Relaxed structures: P212121 KAs(001) on P42/mnm MgF2(100)

2 cells of KAs(001) on 6 of MgF2(100), with [1-10] along [001]; the film is strained by +0.9% and −2.8% in the plane and +0.7% along its normal. The learned potential PET-MAD placed the film on the substrate, for up to three pairs of terminations. DFT then relaxed up to 6 Å on each side of the interface, with the rest of the substrate held and the rest of the film rigid, and the same atoms of each slab alone.

The interface (32 As, 96 F, 32 K and 48 Mg atoms), relaxed in r2SCAN+rVV10:
208
Lattice="9.08 0 0 0 9.1727 0 0 0 56" pbc="T T F"
F -0.001 1.638 6.82
F 3.026 1.638 6.82
F 6.052 1.638 6.82
F -0.001 6.224 6.82
F 3.026 6.224 6.82
F 6.052 6.224 6.82
Mg 1.513 2.237 7.802
Mg 4.539 2.237 7.802
Mg 7.566 2.237 7.802
Mg 1.513 6.823 7.802
Mg 4.539 6.823 7.802
Mg 7.566 6.823 7.802
F 0 3.308 8.649
F 3.026 3.308 8.649
F 6.053 3.308 8.649
F 0 7.894 8.649
F 3.026 7.894 8.649
F 6.053 7.894 8.649
F 1.513 0.953 9.262
F 4.539 0.953 9.262
F 7.566 0.953 9.262
F 1.513 5.539 9.262
F 4.539 5.539 9.262
F 7.566 5.539 9.262
Mg -0.001 0.003 10.14
Mg 3.026 0.003 10.14
Mg 6.053 0.003 10.14
Mg -0.001 4.589 10.14
Mg 3.026 4.589 10.14
Mg 6.053 4.589 10.14
F 1.513 3.659 11.028
F 4.54 3.659 11.028
F 7.566 3.659 11.028
F 1.513 8.246 11.028
F 4.54 8.246 11.028
F 7.566 8.246 11.028
F 0 1.375 11.549
F 3.027 1.375 11.549
F 6.053 1.375 11.549
F 0 5.961 11.549
F 3.027 5.961 11.549
F 6.053 5.961 11.549
Mg 1.513 2.293 12.45
Mg 4.54 2.293 12.45
Mg 7.567 2.293 12.45
Mg 1.513 6.88 12.45
Mg 4.54 6.88 12.45
Mg 7.567 6.88 12.45
F 0 3.198 13.355
F 3.027 3.198 13.355
F 6.053 3.198 13.355
F 0 7.784 13.355
F 3.027 7.784 13.355
F 6.053 7.784 13.355
F 1.513 0.905 13.838
F 4.54 0.905 13.838
F 7.567 0.905 13.838
F 1.513 5.491 13.838
F 4.54 5.491 13.838
F 7.567 5.491 13.838
Mg 0 0 14.743
Mg 3.027 0 14.743
Mg 6.053 0 14.743
Mg 0 4.586 14.743
Mg 3.027 4.586 14.743
Mg 6.053 4.586 14.743
F 1.513 3.682 15.648
F 4.54 3.682 15.648
F 7.567 3.682 15.648
F 1.513 8.268 15.648
F 4.54 8.268 15.648
F 7.567 8.268 15.648
F 0 1.388 16.131
F 3.027 1.388 16.131
F 6.053 1.388 16.131
F 0 5.975 16.131
F 3.027 5.975 16.131
F 6.053 5.975 16.131
Mg 1.513 2.293 17.036
Mg 4.54 2.293 17.036
Mg 7.567 2.293 17.036
Mg 1.513 6.88 17.036
Mg 4.54 6.88 17.036
Mg 7.567 6.88 17.036
F 0 3.198 17.941
F 3.027 3.198 17.941
F 6.053 3.198 17.941
F 0 7.784 17.941
F 3.027 7.784 17.941
F 6.053 7.784 17.941
F 1.513 0.905 18.424
F 4.54 0.905 18.424
F 7.567 0.905 18.424
F 1.513 5.491 18.424
F 4.54 5.491 18.424
F 7.567 5.491 18.424
Mg 0 0 19.329
Mg 3.027 0 19.329
Mg 6.053 0 19.329
Mg 0 4.586 19.329
Mg 3.027 4.586 19.329
Mg 6.053 4.586 19.329
F 4.541 3.646 20.204
F 1.51 3.666 20.233
F 7.569 3.668 20.218
F 1.515 8.239 20.227
F 7.576 8.231 20.215
F 4.535 8.255 20.218
F 0.012 1.381 20.776
F 3.015 1.358 20.767
F 6.064 1.351 20.773
F 0.004 5.935 20.788
F 6.062 5.937 20.781
F 3.023 5.951 20.783
Mg 4.531 2.269 21.632
Mg 4.544 6.924 21.648
Mg 1.51 2.328 21.695
Mg 7.582 2.341 21.652
Mg 1.51 6.888 21.683
Mg 7.585 6.864 21.679
F 6.091 7.881 22.447
F 3.065 3.286 22.471
F 6.017 3.258 22.469
F 0.006 7.865 22.516
F 9.068 3.296 22.573
F 3.018 7.849 22.55
F 7.599 1.054 23.109
F 4.538 5.598 23.078
F 1.591 1.021 23.165
F 4.543 1.049 23.219
F 1.464 5.653 23.234
F 7.546 5.635 23.276
Mg 0.066 0.023 23.929
Mg 5.998 4.526 23.912
Mg 2.998 4.607 23.875
Mg 6.095 9.169 23.905
Mg 3.108 9.056 24.124
Mg 9.014 4.479 24.254
F 4.7 8.173 24.724
F 1.597 3.68 24.772
F 7.376 3.675 24.874
F 7.629 8.549 24.871
F 4.473 4.062 25.012
F 1.497 8.542 25.026
K 6.797 7.311 26.812
K 2.736 3.213 26.962
As 0.1 5.033 27.639
As 4.521 0.399 27.727
K 6.131 3.793 27.767
K 1.405 8.602 27.813
As 9.067 2.611 28.423
As 4.303 7.182 28.566
As 8.393 6.582 29.426
As 3.954 1.968 29.542
K 6.984 0.512 29.959
K 2.341 5.156 30.093
As 1.547 1.932 30.239
As 6.027 6.441 30.216
K 8.19 4.004 31.41
K 3.74 8.627 31.503
K 4.452 3.401 32.326
K 8.992 7.988 32.326
As 6.829 1.256 33.489
As 2.289 5.842 33.489
K 0.932 1.983 33.842
K 5.472 6.57 33.842
As 6.936 3.532 34.437
As 2.396 8.118 34.437
As 2.956 4.127 35.191
As 7.496 8.713 35.191
K 4.478 1.005 35.79
K 9.018 5.592 35.79
As 5.232 4.197 36.146
As 0.692 8.784 36.146
K 7.631 2.038 37.311
K 3.091 6.624 37.311
K 2.388 2.771 38.139
K 6.928 7.357 38.139
As 4.553 0.341 39.305
As 0.013 4.927 39.305
K 5.905 4.193 39.661
K 1.365 8.779 39.661
As 8.981 2.65 40.254
As 4.441 7.236 40.254
As 3.889 2.051 41.013
As 8.429 6.637 41.013
K 6.898 0.576 41.613
K 2.358 5.163 41.613
As 1.607 1.969 41.959
As 6.147 6.555 41.959
K 8.278 4.132 43.127
K 3.738 8.718 43.127
K 4.357 3.384 43.995
K 8.898 7.97 43.995
As 6.778 1.187 45.168
As 2.238 5.773 45.168
K 0.889 2.004 45.463
K 5.429 6.591 45.463
As 6.896 3.526 45.995
As 2.357 8.113 45.995
As 2.889 4.143 46.939
As 7.429 8.729 46.939
K 4.288 1.161 47.403
K 8.828 5.747 47.403
As 5.278 4.193 47.741
As 0.738 8.78 47.741
K 7.886 2.109 48.803
K 3.346 6.696 48.803

The strained slab of P212121 KAs(001) alone (32 As and 32 K atoms), relaxed in r2SCAN+rVV10:
64
Lattice="9.08 0 0 0 9.1727 0 0 0 35.84" pbc="T T F"
K 2.531 3.148 6.871
K 7.071 7.736 6.87
As 4.609 0.528 7.896
As 0.07 5.115 7.895
K 6.114 4.16 8.281
K 1.574 8.748 8.281
As 9.055 2.736 8.715
As 4.515 7.322 8.714
As 3.947 2.166 9.632
As 8.488 6.753 9.631
K 6.991 0.683 10.192
K 2.45 5.27 10.192
As 1.609 2.056 10.484
As 6.149 6.642 10.484
K 8.343 4.214 11.671
K 3.804 8.799 11.67
K 4.503 3.535 12.523
K 9.043 8.121 12.523
As 6.88 1.389 13.686
As 2.34 5.975 13.686
K 0.984 2.117 14.04
K 5.524 6.703 14.04
As 6.987 3.665 14.634
As 2.447 8.252 14.634
As 3.008 4.26 15.389
As 7.548 8.847 15.389
K 4.529 1.139 15.987
K 9.069 5.725 15.987
As 5.284 4.331 16.343
As 0.744 8.917 16.343
K 7.683 2.171 17.508
K 3.143 6.758 17.508
K 2.44 2.904 18.336
K 6.98 7.49 18.336
As 4.605 0.474 19.502
As 0.065 5.06 19.502
K 5.956 4.326 19.859
K 1.416 8.912 19.859
As 9.032 2.783 20.451
As 4.492 7.369 20.451
As 3.94 2.184 21.21
As 8.48 6.771 21.21
K 6.949 0.71 21.81
K 2.409 5.296 21.81
As 1.658 2.102 22.156
As 6.198 6.688 22.156
K 8.329 4.265 23.324
K 3.789 8.851 23.324
K 4.409 3.517 24.193
K 8.949 8.104 24.193
As 6.83 1.32 25.366
As 2.29 5.906 25.366
K 0.941 2.138 25.66
K 5.481 6.724 25.66
As 6.948 3.66 26.193
As 2.408 8.246 26.193
As 2.94 4.276 27.136
As 7.48 8.862 27.136
K 4.339 1.294 27.6
K 8.879 5.881 27.6
As 5.329 4.327 27.938
As 0.789 8.913 27.938
K 7.937 2.243 29
K 3.397 6.829 29
